Relaxed structures: P63/mcm Sc5Ge3(0001) on R-3m Bi2Se3(0001)

1 cell of Sc5Ge3(0001) on 4 of Bi2Se3(0001), with [1-210] along [1-210]; the film is strained by +4.7% and +4.7% in the plane and −2.1% along its normal. The learned potential PET-MAD placed the film on the substrate, for up to three pairs of terminations. DFT then relaxed up to 6 Å on each side of the interface, with the rest of the substrate held and the rest of the film rigid, and the same atoms of each slab alone.

The strained slab of P63/mcm Sc5Ge3(0001) alone (12 Ge and 20 Sc atoms), relaxed in r2SCAN+rVV10:
32
Lattice="8.2951 0 0 -4.1476 7.1838 0 0 0 23.04" pbc="T T F"
Sc 3.615 1.279 6.58
Sc 3.634 6.056 6.58
Ge 1.091 0.886 7.768
Ge 4.557 3.675 7.769
Ge 1.091 6.462 7.771
Sc 1.631 3.682 8.149
Sc -1.587 5.539 8.149
Sc 6.702 1.814 8.165
Sc 3.629 1.281 9.372
Sc 3.631 6.071 9.373
Ge 6.179 0.907 10.833
Ge 2.688 3.675 10.823
Sc 0.506 5.45 10.849
Ge -2.121 6.451 10.823
Sc 0.509 1.895 10.861
Sc 5.721 3.675 10.861
Sc 3.627 1.276 12.286
Sc 3.627 6.066 12.286
Ge 1.079 0.902 13.687
Sc 6.738 1.878 13.672
Sc 1.549 3.672 13.674
Ge 4.574 3.67 13.689
Sc -1.558 5.465 13.676
Ge 1.078 6.442 13.692
Sc 3.622 1.272 15.344
Sc 3.63 6.062 15.345
Ge 6.237 1.008 16.41
Sc 0.57 1.774 16.388
Ge 2.553 3.669 16.412
Sc 5.578 3.667 16.394
Sc 0.578 5.571 16.399
Ge -2.054 6.326 16.415

The interface (24 Bi, 12 Ge, 20 Sc and 36 Se atoms), relaxed in r2SCAN+rVV10:
92
Lattice="8.2951 0 0 -4.1476 7.1838 0 0 0 53.76" pbc="T T F"
Se 0.008 0.007 7.195
Se 4.156 0.007 7.195
Se -2.066 3.599 7.195
Se 2.082 3.599 7.195
Bi 2.08 1.204 8.733
Bi 6.228 1.204 8.733
Bi 0.006 4.795 8.733
Bi 4.154 4.795 8.733
Se 0.005 2.398 10.67
Se 4.153 2.398 10.67
Se -2.069 5.99 10.67
Se 2.079 5.99 10.67
Bi 0 0 12.589
Bi 4.148 0 12.589
Bi -2.074 3.592 12.589
Bi 2.074 3.592 12.589
Se 2.074 1.197 14.148
Se 6.221 1.197 14.148
Se 0 4.789 14.148
Se 4.148 4.789 14.148
Se 0 2.395 16.894
Se 4.148 2.395 16.894
Se -2.074 5.986 16.894
Se 2.074 5.986 16.894
Bi 0 0 18.453
Bi 4.148 0 18.453
Bi -2.074 3.592 18.453
Bi 2.074 3.592 18.453
Se 2.074 1.197 20.389
Se 6.221 1.197 20.389
Se 0 4.789 20.389
Se 4.148 4.789 20.389
Bi 0 2.395 22.324
Bi 4.148 2.395 22.324
Bi -2.074 5.986 22.324
Bi 2.074 5.986 22.324
Se 0 0 23.883
Se 4.148 0 23.883
Se -2.074 3.592 23.883
Se 2.074 3.592 23.883
Se 2.074 1.197 26.629
Se 6.221 1.197 26.629
Se 0 4.789 26.629
Se 4.148 4.789 26.629
Bi 0 2.395 28.188
Bi 4.148 2.395 28.188
Bi -2.074 5.986 28.188
Bi 2.074 5.986 28.188
Se -0.01 7.179 29.982
Se -2.064 3.634 30.118
Se 2.008 3.598 30.142
Se -4.058 7.156 30.185
Bi 6.488 1.664 31.967
Bi 3.837 5.053 32.05
Bi 1.3 1.831 32.248
Bi 0.933 6.021 32.596
Se 4.757 2.744 34.012
Se -2.975 6.606 34.005
Se 0.592 3.734 34.418
Sc -1.909 4.455 35.024
Se 1.979 6.928 35.134
Sc 4.261 6.919 36.55
Sc 5.239 1.634 36.654
Sc 1.219 5.079 36.791
Ge -0.396 2.565 36.872
Ge 3.91 4.16 36.93
Ge -1.161 6.871 37.042
Sc 2.188 2.191 37.961
Sc -1.9 4.474 38.127
Ge -2.747 6.949 39.423
Sc 7.375 1.513 39.575
Ge 4.757 2.551 39.559
Ge 0.668 4.138 39.604
Sc 3.281 5.171 39.603
Sc 0.247 6.921 39.618
Sc 2.265 2.139 41.028
Sc -1.883 4.533 41.027
Sc 5.379 1.524 42.426
Ge -0.315 2.536 42.446
Ge 3.901 4.174 42.444
Sc 1.239 5.144 42.425
Sc -3.976 6.932 42.426
Ge -0.938 6.892 42.445
Sc 2.266 2.14 43.802
Sc -1.885 4.528 44.104
Sc -0.872 1.578 45.111
Sc 3.35 5.132 45.106
Sc 0.164 6.885 45.107
Ge 4.728 2.436 45.328
Ge 0.779 4.12 45.327
Ge -2.848 7.044 45.322
Sc 2.261 2.143 46.585

The strained slab of P63/mcm Sc5Ge3(0001) alone (12 Ge and 20 Sc atoms), relaxed in r2SCAN+rVV10:
32
Lattice="8.2951 0 0 -4.1476 7.1838 0 0 0 25.6" pbc="T T F"
Sc -1.951 4.532 7.208
Ge -0.459 2.54 8.444
Ge 3.875 4.228 8.458
Ge -0.977 6.828 8.458
Sc 5.247 1.592 8.702
Sc 1.144 5.056 8.712
Sc -3.948 6.949 8.702
Sc 2.197 2.132 9.753
Sc -1.949 4.532 10.006
Sc 7.367 1.532 11.384
Ge 4.708 2.507 11.369
Ge 0.63 4.137 11.372
Sc 3.243 5.149 11.384
Sc 0.143 6.919 11.387
Ge -2.885 6.958 11.368
Sc 2.199 2.136 12.811
Sc -1.949 4.53 12.811
Sc 5.313 1.521 14.209
Ge -0.381 2.534 14.229
Ge 3.835 4.171 14.227
Sc 1.173 5.142 14.209
Ge -1.005 6.889 14.228
Sc 4.253 6.929 14.21
Sc 2.199 2.138 15.586
Sc -1.951 4.526 15.888
Sc 7.357 1.576 16.895
Sc 3.284 5.13 16.89
Sc 0.098 6.883 16.89
Ge 4.662 2.434 17.111
Ge 0.713 4.117 17.11
Ge -2.914 7.042 17.105
Sc 2.195 2.141 18.368

The interface (24 Bi, 12 Ge, 20 Sc and 36 Se atoms), relaxed in r2SCAN+rVV10:
92
Lattice="8.2951 0 0 -4.1476 7.1838 0 0 0 53.76" pbc="T T F"
Se 0.008 0.007 7.424
Se 4.156 0.007 7.424
Se -2.066 3.599 7.424
Se 2.082 3.599 7.424
Bi 2.08 1.204 8.963
Bi 6.228 1.204 8.963
Bi 0.006 4.795 8.963
Bi 4.154 4.795 8.963
Se 0.005 2.398 10.9
Se 4.153 2.398 10.9
Se -2.069 5.99 10.9
Se 2.079 5.99 10.9
Bi 0 0 12.819
Bi 4.148 0 12.819
Bi -2.074 3.592 12.819
Bi 2.074 3.592 12.819
Se 2.074 1.197 14.377
Se 6.221 1.197 14.377
Se 0 4.789 14.377
Se 4.148 4.789 14.377
Se 0 2.395 17.124
Se 4.148 2.395 17.124
Se -2.074 5.986 17.124
Se 2.074 5.986 17.124
Bi 0 0 18.683
Bi 4.148 0 18.683
Bi -2.074 3.592 18.683
Bi 2.074 3.592 18.683
Se 2.074 1.197 20.618
Se 6.221 1.197 20.618
Se 0 4.789 20.618
Se 4.148 4.789 20.618
Bi 0 2.395 22.554
Bi 4.148 2.395 22.554
Bi -2.074 5.986 22.554
Bi 2.074 5.986 22.554
Se 0 0 24.112
Se 4.148 0 24.112
Se -2.074 3.592 24.112
Se 2.074 3.592 24.112
Se 2.074 1.197 26.859
Se 6.221 1.197 26.859
Se 0 4.789 26.859
Se 4.148 4.789 26.859
Bi 0 2.395 28.418
Bi 4.148 2.395 28.418
Bi -2.074 5.986 28.418
Bi 2.074 5.986 28.418
Se -2.059 3.632 30.339
Se -0.059 7.132 30.335
Se 0.013 0.02 30.37
Se 2.128 3.607 30.388
Bi 4.408 4.699 32.148
Bi 6.176 1.008 32.318
Bi 1.916 1.257 32.361
Bi 0.562 5.381 32.415
Se 4.204 2.391 33.823
Se -1.843 5.979 33.851
Se -0.111 1.939 34.12
Se 2.982 5.443 34.885
Sc 0.105 0.219 36.295
Sc 4.26 3.656 36.396
Ge -1.769 5.547 36.568
Ge 5.746 1.175 36.746
Sc 1.173 5.561 36.698
Ge 1.576 2.65 36.882
Sc 3.268 0.698 37.708
Sc -0.961 3.184 37.675
Ge 0.749 1.244 39.151
Ge 4.886 2.752 39.237
Sc 6.386 0.142 39.344
Sc -3.049 5.566 39.267
Ge 0 5.578 39.333
Sc 2.26 3.837 39.374
Sc 3.242 0.803 40.724
Sc -0.906 3.187 40.717
Sc 0.127 0.19 42.142
Sc 4.273 3.819 42.142
Sc 1.196 5.593 42.14
Ge 5.796 1.18 42.163
Ge 1.651 2.823 42.162
Ge -1.849 5.594 42.164
Sc 3.249 0.805 43.595
Sc -0.9 3.198 43.597
Sc 6.367 0.196 44.842
Sc 2.217 3.807 44.84
Sc -2.984 5.596 44.846
Ge 0.742 1.248 45.192
Ge 4.891 2.755 45.188
Ge -0.024 5.594 45.188
Sc 3.251 0.807 46.382
Sc -0.9 3.208 46.384

The strained slab of P63/mcm Sc5Ge3(0001) alone (12 Ge and 20 Sc atoms), relaxed in r2SCAN+rVV10:
32
Lattice="8.2951 0 0 -4.1476 7.1838 0 0 0 23.04" pbc="T T F"
Sc 0.171 0.239 6.639
Ge 5.845 1.078 6.577
Ge 1.695 2.879 6.591
Sc 4.322 3.717 6.645
Ge -1.94 5.573 6.577
Sc 1.109 5.572 6.645
Sc 3.252 0.78 7.652
Sc -0.901 3.178 7.652
Sc 6.377 0.157 9.331
Ge 0.717 1.184 9.332
Ge 4.864 2.776 9.342
Sc 2.228 3.8 9.337
Sc -3.003 5.572 9.331
Ge 0.022 5.572 9.342
Sc 3.253 0.781 10.74
Sc -0.901 3.178 10.741
Sc 0.132 0.171 12.175
Ge 5.801 1.161 12.197
Ge 1.655 2.804 12.195
Sc 4.277 3.801 12.175
Ge -1.845 5.575 12.197
Sc 1.201 5.574 12.174
Sc 3.254 0.786 13.628
Sc -0.895 3.18 13.63
Sc 6.371 0.178 14.875
Sc 2.221 3.789 14.873
Sc -2.98 5.578 14.88
Ge 0.746 1.229 15.225
Ge 4.895 2.736 15.221
Ge -0.02 5.576 15.221
Sc 3.256 0.788 16.415
Sc -0.895 3.189 16.417
